Relaxed structures: I4/mmm SrO2(001) on Pa-3 FeS2(100)

5 cells of SrO2(001) on 2 of FeS2(100), with [2-10] along [011]; the film is strained by −3.5% and −3.5% in the plane and +2.3% along its normal. The learned potential PET-MAD placed the film on the substrate, for up to three pairs of terminations. DFT then relaxed up to 6 Å on each side of the interface, with the rest of the substrate held and the rest of the film rigid, and the same atoms of each slab alone.

The interface (36 Fe, 60 O, 72 S and 30 Sr atoms), relaxed in r2SCAN+rVV10:
198
Lattice="5.3892 5.3892 0 -5.3892 5.3892 0 0 0 57.6" pbc="T T F"
S -0.646 2.061 6.809
S -2.053 4.755 6.812
S 3.337 4.755 6.812
S -0.646 7.45 6.809
Fe -0.049 0.066 7.529
Fe -2.644 2.758 7.53
Fe 2.745 2.758 7.53
Fe -0.049 5.455 7.529
S 0.63 3.357 7.947
S -3.325 6.05 7.949
S 2.064 6.05 7.949
S 0.63 8.746 7.947
S -0.619 0.629 9.481
S -2.073 3.322 9.481
S 3.316 3.322 9.481
S -0.619 6.018 9.481
Fe -0.005 2.689 10.092
Fe -2.685 5.382 10.093
Fe 2.704 5.382 10.093
Fe -0.005 8.078 10.092
S 0.629 4.759 10.709
S -3.321 7.453 10.708
S 2.068 7.453 10.708
S 0.629 10.148 10.709
S -0.619 2.075 12.152
S -2.075 4.77 12.152
S 3.314 4.77 12.152
S -0.619 7.465 12.152
Fe 0 0 12.772
Fe -2.695 2.695 12.772
Fe 2.695 2.695 12.772
Fe 0 5.389 12.772
S 0.619 3.314 13.391
S -3.314 6.008 13.391
S 2.075 6.008 13.391
S 0.619 8.703 13.391
S -0.619 0.619 14.847
S -2.075 3.314 14.847
S 3.314 3.314 14.847
S -0.619 6.008 14.847
Fe 0 2.695 15.466
Fe -2.695 5.389 15.466
Fe 2.695 5.389 15.466
Fe 0 8.084 15.466
S 2.075 2.075 16.085
S -4.77 4.77 16.085
S 0.619 4.77 16.085
S 2.076 7.465 16.085
S -0.619 2.075 17.542
S -2.075 4.77 17.542
S 3.314 4.77 17.542
S -0.619 7.465 17.542
Fe 0 0 18.161
Fe -2.695 2.695 18.161
Fe 2.695 2.695 18.161
Fe 0 5.389 18.161
S 0.619 3.314 18.78
S -3.314 6.008 18.78
S 2.075 6.008 18.78
S 0.619 8.703 18.78
S -0.619 0.619 20.236
S -2.075 3.314 20.236
S 3.314 3.314 20.236
S -0.619 6.008 20.236
Fe 0 2.695 20.855
Fe -2.695 5.389 20.855
Fe 2.695 5.389 20.855
Fe 0 8.084 20.855
S 2.075 2.075 21.475
S -4.77 4.77 21.475
S 0.619 4.77 21.475
S 2.076 7.465 21.475
S -0.619 2.075 22.931
S -2.075 4.77 22.931
S 3.314 4.77 22.931
S -0.619 7.465 22.931
Fe 0 0 23.55
Fe -2.695 2.695 23.55
Fe 2.695 2.695 23.55
Fe 0 5.389 23.55
S 0.619 3.314 24.169
S -3.314 6.008 24.169
S 2.075 6.008 24.169
S 0.619 8.703 24.169
S -2.07 3.316 25.617
S -0.625 6.01 25.619
S 4.763 6.012 25.617
S -2.071 8.706 25.62
Fe 0.001 2.694 26.248
Fe -2.695 5.385 26.24
Fe -0.001 8.08 26.242
Fe 2.691 5.389 26.252
S 0.622 4.76 26.866
S -3.316 7.456 26.86
S 2.07 7.455 26.86
S 0.619 10.15 26.855
S -0.628 2.036 28.381
S -2.068 4.729 28.37
S 3.317 4.73 28.395
S -0.628 7.426 28.377
Fe -2.733 8.018 28.843
Fe 2.649 8.019 28.843
Fe 0.042 10.716 28.834
Fe 0.034 5.323 28.854
S -3.33 6.039 29.52
S 0.647 8.749 29.523
S 0.64 3.33 29.554
S 2.029 6.047 29.551
O 2.712 3.673 32.175
O -0.587 4.764 32.187
O 3.759 6.916 32.194
O -3.783 5.815 32.278
O 0.524 8.013 32.282
Sr 0.522 2.613 32.909
Sr 1.615 5.835 32.924
Sr -1.639 6.908 33.05
Sr -2.717 3.683 33.092
Sr -0.553 10.137 33.077
O 2.664 3.675 33.684
O -0.535 4.769 33.696
O 3.774 6.922 33.702
O -3.819 5.856 33.785
O 0.528 7.944 33.789
O 0.516 2.606 35.624
O -2.705 3.683 35.631
O 1.609 5.83 35.624
O -1.637 6.912 35.63
O -0.566 10.14 35.631
Sr 2.67 3.677 36.37
Sr -0.548 4.758 36.364
Sr -3.795 5.84 36.369
Sr 3.757 6.912 36.366
Sr 0.523 7.984 36.368
O 0.522 2.601 37.121
O -2.712 3.679 37.121
O 1.599 5.834 37.121
O -1.634 6.912 37.121
O -0.556 10.146 37.121
O 2.676 3.678 39.011
O -0.558 4.756 39.011
O -3.791 5.834 39.011
O 3.754 6.912 39.011
O 0.52 7.989 39.011
Sr 0.521 2.601 39.764
Sr -2.713 3.679 39.764
Sr 1.599 5.835 39.764
Sr -1.635 6.912 39.764
Sr -0.557 10.146 39.764
O 2.677 3.679 40.518
O -0.556 4.756 40.518
O -3.79 5.834 40.518
O 3.755 6.912 40.518
O 0.522 7.99 40.518
O 0.52 2.6 42.408
O -2.713 3.678 42.408
O 1.598 5.834 42.408
O -1.636 6.912 42.408
O -0.558 10.145 42.408
Sr 2.676 3.679 43.161
Sr -0.557 4.757 43.161
Sr -3.791 5.835 43.161
Sr 3.754 6.912 43.161
Sr 0.521 7.99 43.161
O 0.522 2.601 43.915
O -2.712 3.679 43.915
O 1.599 5.834 43.915
O -1.634 6.912 43.915
O -0.556 10.146 43.915
O 2.676 3.678 45.805
O -0.558 4.756 45.805
O -3.791 5.834 45.805
O 3.754 6.912 45.805
O 0.52 7.989 45.805
Sr 0.518 2.602 46.547
Sr -2.715 3.68 46.547
Sr 1.596 5.835 46.547
Sr -1.638 6.913 46.547
Sr -0.56 10.147 46.547
O 2.674 3.682 47.303
O -0.559 4.76 47.303
O -3.793 5.837 47.303
O 3.752 6.915 47.303
O 0.519 7.993 47.303
O 0.52 2.593 49.211
O -2.714 3.671 49.211
O 1.598 5.827 49.211
O -1.636 6.905 49.211
O -0.558 10.138 49.211
Sr 2.676 3.672 49.926
Sr -0.557 4.75 49.926
Sr -3.791 5.828 49.926
Sr 3.754 6.906 49.926
Sr 0.52 7.984 49.926
O 0.521 2.593 50.723
O -2.712 3.671 50.723
O 1.599 5.827 50.723
O -1.634 6.905 50.723
O -0.556 10.138 50.723

The strained slab of I4/mmm SrO2(001) alone (60 O and 30 Sr atoms), relaxed in r2SCAN+rVV10:
90
Lattice="5.3892 5.3892 0 -5.3892 5.3892 0 0 0 32" pbc="T T F"
O 2.675 3.674 6.761
O -0.559 4.752 6.761
O -3.793 5.829 6.761
O 3.752 6.907 6.761
O 0.519 7.985 6.761
Sr 0.519 2.596 7.559
Sr -2.715 3.674 7.56
Sr 1.597 5.829 7.559
Sr -1.637 6.907 7.559
Sr -0.559 10.141 7.559
O 2.674 3.674 8.268
O -0.559 4.751 8.268
O -3.793 5.829 8.268
O 3.752 6.907 8.268
O 0.519 7.985 8.268
O 0.518 2.599 10.165
O -2.715 3.677 10.165
O 1.596 5.833 10.165
O -1.637 6.911 10.165
O -0.56 10.144 10.165
Sr 2.674 3.677 10.906
Sr -0.559 4.755 10.906
Sr -3.793 5.833 10.906
Sr 3.752 6.91 10.906
Sr 0.518 7.988 10.906
O 0.519 2.599 11.658
O -2.715 3.677 11.658
O 1.597 5.832 11.658
O -1.637 6.91 11.658
O -0.559 10.143 11.658
O 2.673 3.676 13.549
O -0.561 4.754 13.549
O -3.794 5.832 13.549
O 3.751 6.91 13.549
O 0.517 7.987 13.549
Sr 0.518 2.599 14.302
Sr -2.716 3.677 14.302
Sr 1.596 5.833 14.302
Sr -1.638 6.911 14.302
Sr -0.56 10.144 14.302
O 2.675 3.676 15.055
O -0.559 4.754 15.055
O -3.792 5.832 15.055
O 3.752 6.91 15.055
O 0.519 7.988 15.055
O 0.517 2.598 16.946
O -2.716 3.676 16.946
O 1.595 5.832 16.946
O -1.638 6.91 16.946
O -0.561 10.143 16.946
Sr 2.674 3.677 17.699
Sr -0.56 4.755 17.699
Sr -3.793 5.833 17.699
Sr 3.752 6.911 17.699
Sr 0.518 7.988 17.699
O 0.519 2.599 18.452
O -2.715 3.677 18.452
O 1.597 5.832 18.452
O -1.637 6.91 18.452
O -0.559 10.143 18.452
O 2.673 3.676 20.343
O -0.561 4.754 20.343
O -3.794 5.832 20.343
O 3.751 6.91 20.343
O 0.517 7.987 20.343
Sr 0.515 2.6 21.084
Sr -2.718 3.678 21.084
Sr 1.593 5.833 21.084
Sr -1.64 6.911 21.084
Sr -0.562 10.145 21.084
O 2.671 3.68 21.84
O -0.562 4.758 21.84
O -3.796 5.835 21.84
O 3.749 6.913 21.84
O 0.516 7.991 21.84
O 0.517 2.591 23.748
O -2.716 3.669 23.748
O 1.595 5.825 23.748
O -1.638 6.903 23.748
O -0.561 10.136 23.748
Sr 2.673 3.67 24.464
Sr -0.56 4.748 24.464
Sr -3.794 5.826 24.464
Sr 3.751 6.904 24.464
Sr 0.518 7.982 24.464
O 0.519 2.591 25.261
O -2.715 3.669 25.261
O 1.597 5.825 25.261
O -1.637 6.903 25.261
O -0.559 10.136 25.261
